Relaxed structures: Fm-3m Pt(111) on Pmc21 AlInN2(010) [wurtzite (10-10)]

8 cells of Pt(111) on 3 of AlInN2(010), with [10-1] along [001]; the film is strained by +2.3% and −3.5% in the plane and +0.9% along its normal. The learned potential PET-MAD placed the film on the substrate, for up to three pairs of terminations. DFT then relaxed up to 6 Å on each side of the interface, with the rest of the substrate held and the rest of the film rigid, and the same atoms of each slab alone.

The strained slab of Fm-3m Pt(111) alone (Pt48), relaxed in r2SCAN+rVV10:
48
Lattice="0 5.3682 0 -9.8641 0 0 0 0 25.6" pbc="T T F"
Pt -7.513 0.758 7.132
Pt -2.581 0.758 7.132
Pt -5.046 2.102 7.131
Pt -0.114 2.101 7.131
Pt -7.512 3.443 7.131
Pt -2.579 3.443 7.131
Pt -5.046 4.785 7.132
Pt -0.114 4.785 7.132
Pt -5.925 0.755 9.417
Pt -0.993 0.755 9.417
Pt -8.392 2.097 9.417
Pt -3.46 2.097 9.417
Pt -5.926 3.439 9.417
Pt -0.994 3.439 9.417
Pt -8.392 4.781 9.417
Pt -3.459 4.781 9.417
Pt -9.254 0.752 11.675
Pt -4.322 0.752 11.675
Pt -6.788 2.094 11.675
Pt -1.856 2.094 11.675
Pt -9.254 3.436 11.675
Pt -4.322 3.436 11.675
Pt -6.788 4.778 11.675
Pt -1.856 4.778 11.675
Pt -7.633 0.75 13.931
Pt -2.701 0.75 13.931
Pt -5.167 2.092 13.931
Pt -0.235 2.092 13.931
Pt -7.633 3.434 13.931
Pt -2.701 3.434 13.931
Pt -5.167 4.776 13.931
Pt -0.235 4.776 13.931
Pt -5.997 0.749 16.197
Pt -1.065 0.749 16.197
Pt -8.463 2.091 16.197
Pt -3.531 2.091 16.197
Pt -5.997 3.433 16.197
Pt -1.065 3.433 16.197
Pt -8.463 4.775 16.197
Pt -3.531 4.775 16.197
Pt -9.285 0.751 18.504
Pt -4.353 0.751 18.504
Pt -6.819 2.093 18.504
Pt -1.887 2.093 18.504
Pt -9.285 3.435 18.504
Pt -4.353 3.435 18.504
Pt -6.819 4.777 18.504
Pt -1.887 4.777 18.504
